Relaxed structures: Cmcm Pd3S(110) on Pnnm OsSb2(110)

2 cells of Pd3S(110) on 2 of OsSb2(110), with [001] along [001]; the film is strained by +2.4% and −1.6% in the plane and −0.1% along its normal. The learned potential PET-MAD placed the film on the substrate, for up to three pairs of terminations. DFT then relaxed up to 6 Å on each side of the interface, with the rest of the substrate held and the rest of the film rigid, and the same atoms of each slab alone.

The interface (20 Os, 36 Pd, 12 S and 40 Sb atoms), relaxed in r2SCAN+rVV10:
108
Lattice="6.4512 0 0 0 8.9629 0 0 0 48" pbc="T T F"
Sb 3.223 3.891 6.825
Sb 6.449 3.891 6.825
Sb 1.611 8.832 7.774
Sb 4.837 8.832 7.774
Os 1.609 2.426 8.46
Os 4.834 2.426 8.46
Os 3.223 6.877 8.556
Os 6.449 6.877 8.556
Sb 1.613 4.96 9.377
Sb 4.838 4.96 9.377
Sb 0 1.857 10.512
Sb 3.225 1.857 10.512
Sb 3.224 7.958 10.924
Sb 6.45 7.958 10.924
Sb 1.613 4.855 12.196
Sb 4.838 4.855 12.196
Os 0 2.887 12.984
Os 3.226 2.887 12.984
Os 1.613 7.368 12.984
Os 4.838 7.368 12.984
Sb 1.613 0.919 13.773
Sb 4.838 0.919 13.773
Sb 0 6.819 15.032
Sb 3.226 6.819 15.032
Sb 0 3.968 15.387
Sb 3.226 3.968 15.387
Sb 1.613 0.905 16.646
Sb 4.838 0.905 16.646
Os 1.613 3.418 17.434
Os 4.838 3.418 17.434
Os 0 7.9 17.434
Os 3.226 7.9 17.434
Sb 1.613 5.932 18.223
Sb 4.838 5.932 18.223
Sb 0 2.869 19.482
Sb 3.226 2.869 19.482
Sb 0 0.018 19.837
Sb 3.226 0.018 19.837
Sb 1.613 5.918 21.096
Sb 4.838 5.918 21.096
Os 0 3.95 21.884
Os 3.226 3.95 21.884
Os 1.613 8.431 21.884
Os 4.838 8.431 21.884
Sb 1.613 1.982 22.673
Sb 4.838 1.982 22.673
Sb 6.445 7.834 23.942
Sb 3.217 7.88 23.953
Sb 3.24 5.005 24.341
Sb 0.002 4.978 24.368
Sb 1.528 1.943 25.414
Sb 4.878 1.912 25.515
Os 3.144 0.071 26.311
Os 1.658 4.44 26.347
Os 0.024 8.915 26.289
Os 4.817 4.419 26.41
Sb 4.8 7.01 27.007
Sb 1.607 7.054 27.294
Sb 3.045 2.626 27.905
Sb 0.181 3.333 28.288
Pd 1.258 0.816 28.707
Pd 1.82 5.244 29.082
Pd 5.271 8.37 29.169
Pd 4.48 4.134 29.355
S 4.766 1.602 30.089
S 4.749 6.337 30.105
Pd 1.314 7.541 30.526
Pd 1.737 2.919 30.552
Pd 6.366 5.133 31.238
Pd 3.155 0.564 31.272
Pd 6.416 0.873 31.441
Pd 3.114 5.423 31.46
Pd 4.576 3.047 31.931
Pd 4.936 7.574 32.004
S 1.516 4.259 32.623
S 1.549 8.728 32.644
Pd 1.645 2.053 33.301
Pd 1.401 6.544 33.293
Pd 4.711 0.857 33.665
Pd 4.838 5.324 33.654
S 4.757 3.112 34.301
S 4.76 7.6 34.331
Pd 1.529 4.335 34.981
Pd 1.529 8.816 34.981
Pd 3.145 2.133 35.636
Pd 6.37 2.131 35.636
Pd 3.145 6.615 35.636
Pd 6.37 6.613 35.636
Pd 4.753 4.419 36.304
Pd 4.753 8.901 36.304
S 1.533 1.18 36.979
S 1.533 5.662 36.979
Pd 1.522 3.456 37.615
Pd 1.522 7.938 37.615
Pd 4.766 2.213 37.914
Pd 4.766 6.694 37.914
S 4.757 0.008 38.659
S 4.757 4.489 38.659
Pd 1.527 1.25 39.349
Pd 1.527 5.731 39.349
Pd 3.121 3.572 39.939
Pd 6.382 3.573 39.95
Pd 3.121 8.054 39.939
Pd 6.382 8.055 39.95
Pd 4.743 1.387 40.497
Pd 4.743 5.869 40.497
S 1.531 2.518 41.232
S 1.531 7 41.232

The strained slab of Cmcm Pd3S(110) alone (36 Pd and 12 S atoms), relaxed in r2SCAN+rVV10:
48
Lattice="6.4512 0 0 0 8.9629 0 0 0 25.6" pbc="T T F"
Pd 0.938 0.842 6.826
Pd 0.934 5.325 6.825
S 4.898 0.907 7.052
S 4.897 5.388 7.055
Pd 5.567 3.112 7.199
Pd 5.568 7.596 7.182
Pd 1.637 3.021 8.278
Pd 1.621 7.5 8.283
Pd 3.166 0.76 8.661
Pd 3.164 5.254 8.664
Pd 6.141 0.786 9.094
Pd 6.139 5.254 9.093
Pd 4.426 3.037 9.607
Pd 4.457 7.519 9.603
S 1.513 4.425 10.167
S 1.512 8.907 10.166
Pd 1.569 2.141 10.891
Pd 1.566 6.621 10.892
Pd 4.572 0.861 11.251
Pd 4.574 5.341 11.252
S 4.708 3.149 11.895
S 4.708 7.631 11.893
Pd 1.486 4.388 12.551
Pd 1.486 8.87 12.551
Pd 3.102 2.187 13.206
Pd 6.327 2.185 13.206
Pd 3.102 6.668 13.206
Pd 6.327 6.666 13.206
Pd 4.71 4.473 13.873
Pd 4.71 8.954 13.873
S 1.49 1.234 14.549
S 1.49 5.716 14.549
Pd 1.479 3.51 15.185
Pd 1.479 7.991 15.185
Pd 4.723 2.266 15.484
Pd 4.723 6.748 15.484
S 4.714 0.062 16.229
S 4.714 4.543 16.229
Pd 1.484 1.304 16.919
Pd 1.484 5.785 16.919
Pd 3.078 3.626 17.508
Pd 6.339 3.627 17.52
Pd 3.078 8.107 17.508
Pd 6.339 8.108 17.52
Pd 4.7 1.441 18.067
Pd 4.7 5.922 18.067
S 1.488 2.572 18.801
S 1.488 7.053 18.801

The interface (20 Os, 36 Pd, 12 S and 40 Sb atoms), relaxed in r2SCAN+rVV10:
108
Lattice="6.4512 0 0 0 8.9629 0 0 0 48" pbc="T T F"
Sb 3.223 3.891 6.942
Sb 6.449 3.891 6.942
Sb 1.611 8.832 7.892
Sb 4.837 8.832 7.892
Os 1.609 2.426 8.578
Os 4.834 2.426 8.578
Os 3.223 6.877 8.674
Os 6.449 6.877 8.674
Sb 1.613 4.96 9.494
Sb 4.838 4.96 9.494
Sb 0 1.857 10.63
Sb 3.225 1.857 10.63
Sb 3.224 7.958 11.042
Sb 6.45 7.958 11.042
Sb 1.613 4.855 12.313
Sb 4.838 4.855 12.313
Os 0 2.887 13.102
Os 3.226 2.887 13.102
Os 1.613 7.368 13.102
Os 4.838 7.368 13.102
Sb 1.613 0.919 13.89
Sb 4.838 0.919 13.89
Sb 0 6.819 15.149
Sb 3.226 6.819 15.149
Sb 0 3.968 15.504
Sb 3.226 3.968 15.504
Sb 1.613 0.905 16.763
Sb 4.838 0.905 16.763
Os 1.613 3.418 17.552
Os 4.838 3.418 17.552
Os 0 7.9 17.552
Os 3.226 7.9 17.552
Sb 1.613 5.932 18.34
Sb 4.838 5.932 18.34
Sb 0 2.869 19.599
Sb 3.226 2.869 19.599
Sb 0 0.018 19.954
Sb 3.226 0.018 19.954
Sb 1.613 5.918 21.213
Sb 4.838 5.918 21.213
Os 0 3.95 22.002
Os 3.226 3.95 22.002
Os 1.613 8.431 22.002
Os 4.838 8.431 22.002
Sb 1.613 1.982 22.79
Sb 4.838 1.982 22.79
Sb 0.008 7.879 24.047
Sb 3.216 7.897 24.075
Sb 0.021 5.028 24.403
Sb 3.217 5.031 24.413
Sb 4.818 1.953 25.634
Sb 1.629 1.957 25.663
Os 3.227 0.011 26.446
Os 6.435 0.017 26.435
Os 4.853 4.47 26.42
Os 1.613 4.471 26.47
Sb 4.839 6.986 27.09
Sb 1.568 7.006 27.365
Sb 6.41 3.67 28.414
S 6.303 1.111 28.503
Sb 3.237 3.736 28.461
Pd 4.012 1.416 29.231
Pd 3.248 7.835 29.163
S 5.268 6.72 29.657
Pd 1.015 6.685 30.111
Pd 1.468 0.821 30.182
Pd 1.464 3.549 30.492
Pd 3.618 5.386 30.515
Pd 5.244 3.312 30.923
Pd 5.39 8.643 31.011
S 3.214 0.762 31.666
S 1.832 5.403 31.986
Pd 2.907 7.478 32.163
Pd 3.067 2.935 32.423
Pd 0.15 1.615 32.56
Pd 5.922 6.151 32.554
S 6.021 3.877 33.288
S 6.145 8.447 33.359
Pd 2.864 0.687 33.987
Pd 2.886 5.207 33.977
Pd 1.278 2.98 34.662
Pd 4.503 2.982 34.662
Pd 1.278 7.462 34.662
Pd 4.503 7.464 34.662
Pd 6.124 0.773 35.314
Pd 6.124 5.255 35.314
S 2.903 2.024 35.989
S 2.903 6.505 35.989
Pd 3.072 4.321 36.614
Pd 3.072 8.802 36.614
Pd 5.979 3.004 37.01
Pd 5.979 7.485 37.01
S 6.088 0.739 37.709
S 6.088 5.22 37.709
Pd 3.247 2.134 38.244
Pd 3.247 6.615 38.244
Pd 1.494 4.38 38.737
Pd 1.494 8.862 38.737
Pd 4.484 4.385 39.241
Pd 4.484 8.866 39.241
Pd 6.137 2.111 39.594
Pd 6.137 6.592 39.594
Pd 2.214 2 40.706
Pd 2.214 6.481 40.706
S 2.721 4.223 40.81
S 2.721 8.704 40.81
Pd 0.323 4.282 41.07
Pd 0.323 8.763 41.07

The strained slab of Cmcm Pd3S(110) alone (36 Pd and 12 S atoms), relaxed in r2SCAN+rVV10:
48
Lattice="6.4512 0 0 0 8.9629 0 0 0 25.6" pbc="T T F"
S 6.109 2.721 6.808
S 6.048 7.203 6.807
Pd 2.745 3.849 7.548
Pd 2.975 8.329 7.551
Pd 1.206 1.608 8.079
Pd 4.502 1.726 8.112
Pd 4.508 6.093 8.091
Pd 1.21 6.203 8.098
Pd 6.155 4.001 8.676
Pd 6.025 8.483 8.676
S 2.862 0.741 9.373
S 2.843 5.223 9.372
Pd 2.826 2.992 10.123
Pd 2.856 7.474 10.124
Pd 6.094 1.771 10.406
Pd 6.078 6.253 10.405
S 6.092 4.026 11.072
S 6.086 8.507 11.072
Pd 2.858 0.785 11.724
Pd 2.852 5.266 11.724
Pd 1.244 3.068 12.397
Pd 4.47 3.069 12.397
Pd 1.244 7.549 12.397
Pd 4.47 7.551 12.397
Pd 6.09 0.86 13.049
Pd 6.09 5.342 13.049
S 2.869 2.111 13.724
S 2.869 6.593 13.724
Pd 3.038 4.408 14.349
Pd 3.038 8.89 14.349
Pd 5.946 3.091 14.745
Pd 5.946 7.572 14.745
S 6.055 0.826 15.444
S 6.055 5.307 15.444
Pd 3.213 2.221 15.979
Pd 3.213 6.703 15.979
Pd 1.46 4.468 16.472
Pd 1.46 8.949 16.472
Pd 4.45 4.472 16.976
Pd 4.45 8.953 16.976
Pd 6.103 2.198 17.329
Pd 6.103 6.679 17.329
Pd 2.181 2.087 18.441
Pd 2.181 6.568 18.441
S 2.688 4.31 18.545
S 2.688 8.791 18.545
Pd 0.29 4.369 18.805
Pd 0.29 8.85 18.805

The interface (20 Os, 36 Pd, 12 S and 40 Sb atoms), relaxed in r2SCAN+rVV10:
108
Lattice="6.4512 0 0 0 8.9629 0 0 0 48" pbc="T T F"
Sb 3.223 3.891 6.678
Sb 6.449 3.891 6.678
Sb 1.611 8.832 7.628
Sb 4.837 8.832 7.628
Os 1.609 2.426 8.314
Os 4.834 2.426 8.314
Os 3.223 6.877 8.41
Os 6.449 6.877 8.41
Sb 1.613 4.96 9.23
Sb 4.838 4.96 9.23
Sb 0 1.857 10.366
Sb 3.225 1.857 10.366
Sb 3.224 7.958 10.778
Sb 6.45 7.958 10.778
Sb 1.613 4.855 12.049
Sb 4.838 4.855 12.049
Os 0 2.887 12.838
Os 3.226 2.887 12.838
Os 1.613 7.368 12.838
Os 4.838 7.368 12.838
Sb 1.613 0.919 13.626
Sb 4.838 0.919 13.626
Sb 0 6.819 14.885
Sb 3.226 6.819 14.885
Sb 0 3.968 15.24
Sb 3.226 3.968 15.24
Sb 1.613 0.905 16.499
Sb 4.838 0.905 16.499
Os 1.613 3.418 17.288
Os 4.838 3.418 17.288
Os 0 7.9 17.288
Os 3.226 7.9 17.288
Sb 1.613 5.932 18.076
Sb 4.838 5.932 18.076
Sb 0 2.869 19.335
Sb 3.226 2.869 19.335
Sb 0 0.018 19.69
Sb 3.226 0.018 19.69
Sb 1.613 5.918 20.949
Sb 4.838 5.918 20.949
Os 0 3.95 21.737
Os 3.226 3.95 21.737
Os 1.613 8.431 21.737
Os 4.838 8.431 21.737
Sb 1.613 1.982 22.526
Sb 4.838 1.982 22.526
Sb 6.438 7.838 23.798
Sb 3.239 7.878 23.795
Sb 0.002 4.976 24.218
Sb 3.24 5.008 24.182
Sb 1.562 1.909 25.344
Sb 4.921 1.933 25.318
Os 3.261 0.06 26.138
Os 4.822 4.445 26.218
Os 6.435 8.897 26.184
Os 1.661 4.401 26.258
Sb 1.647 6.99 26.739
Sb 4.809 7.007 27.253
Sb 3.33 2.562 27.8
Sb 6.352 3.599 28.161
Pd 0.838 1.12 28.511
Pd 2.212 5.777 28.899
S 1.847 8.043 29.589
S 2.272 3.565 29.933
Pd 4.9 6.868 29.882
Pd 5.073 2.238 29.976
Pd 0.304 4.627 30.612
Pd 3.454 0.117 30.84
Pd 0.147 8.857 30.891
Pd 3.81 4.596 31.116
Pd 1.692 2.097 31.532
Pd 2.029 6.685 31.512
S 5.059 0.948 32.22
S 5.478 5.472 32.321
Pd 5.387 3.134 32.802
Pd 5.129 7.637 32.839
Pd 1.936 4.35 33.18
Pd 1.904 8.851 33.225
S 1.951 2.091 33.901
S 1.986 6.575 33.87
Pd 5.187 0.865 34.559
Pd 5.187 5.346 34.559
Pd 0.351 3.066 35.213
Pd 3.577 3.068 35.214
Pd 0.351 7.548 35.213
Pd 3.577 7.55 35.214
Pd 1.972 0.794 35.866
Pd 1.972 5.275 35.866
S 5.192 4.005 36.549
S 5.192 8.486 36.549
Pd 5.179 1.721 37.186
Pd 5.179 6.203 37.186
Pd 1.966 3.009 37.503
Pd 1.966 7.49 37.503
S 1.964 0.74 38.216
S 1.964 5.221 38.216
Pd 5.187 3.931 38.835
Pd 5.187 8.412 38.835
Pd 0.381 1.697 39.517
Pd 3.539 1.701 39.524
Pd 0.381 6.179 39.517
Pd 3.539 6.183 39.524
Pd 1.962 3.917 40.112
Pd 1.962 8.398 40.112
S 5.19 2.629 40.931
S 5.19 7.11 40.931
Pd 5.173 0.365 41.36
Pd 5.173 4.847 41.36

The strained slab of Cmcm Pd3S(110) alone (36 Pd and 12 S atoms), relaxed in r2SCAN+rVV10:
48
Lattice="6.4512 0 0 0 8.9629 0 0 0 25.6" pbc="T T F"
Pd 1.745 1.284 6.604
Pd 2.202 5.765 6.605
S 1.972 3.494 7.077
S 1.973 7.975 7.076
Pd 5.496 2.203 7.9
Pd 4.9 6.685 7.9
Pd 3.544 0.049 8.434
Pd 0.401 4.53 8.433
Pd 3.618 4.237 8.542
Pd 0.328 8.718 8.542
Pd 1.825 2.134 9.155
Pd 2.12 6.615 9.155
S 5.192 0.881 9.744
S 5.204 5.362 9.744
Pd 5.265 3.1 10.511
Pd 5.131 7.581 10.511
Pd 1.939 4.357 10.806
Pd 2.006 8.838 10.806
S 1.97 2.087 11.453
S 1.971 6.568 11.453
Pd 5.194 0.833 12.133
Pd 5.194 5.314 12.133
Pd 0.359 3.035 12.787
Pd 3.584 3.036 12.788
Pd 0.359 7.516 12.787
Pd 3.584 7.518 12.788
Pd 1.979 0.762 13.44
Pd 1.979 5.244 13.44
S 5.199 3.973 14.123
S 5.199 8.454 14.123
Pd 5.187 1.689 14.76
Pd 5.187 6.171 14.76
Pd 1.974 2.977 15.077
Pd 1.974 7.458 15.077
S 1.972 0.708 15.79
S 1.972 5.189 15.79
Pd 5.195 3.899 16.409
Pd 5.195 8.381 16.409
Pd 0.389 1.666 17.091
Pd 3.547 1.669 17.098
Pd 0.389 6.147 17.091
Pd 3.547 6.151 17.098
Pd 1.97 3.885 17.686
Pd 1.97 8.366 17.686
S 5.198 2.597 18.505
S 5.198 7.078 18.505
Pd 5.18 0.334 18.934
Pd 5.18 4.815 18.934
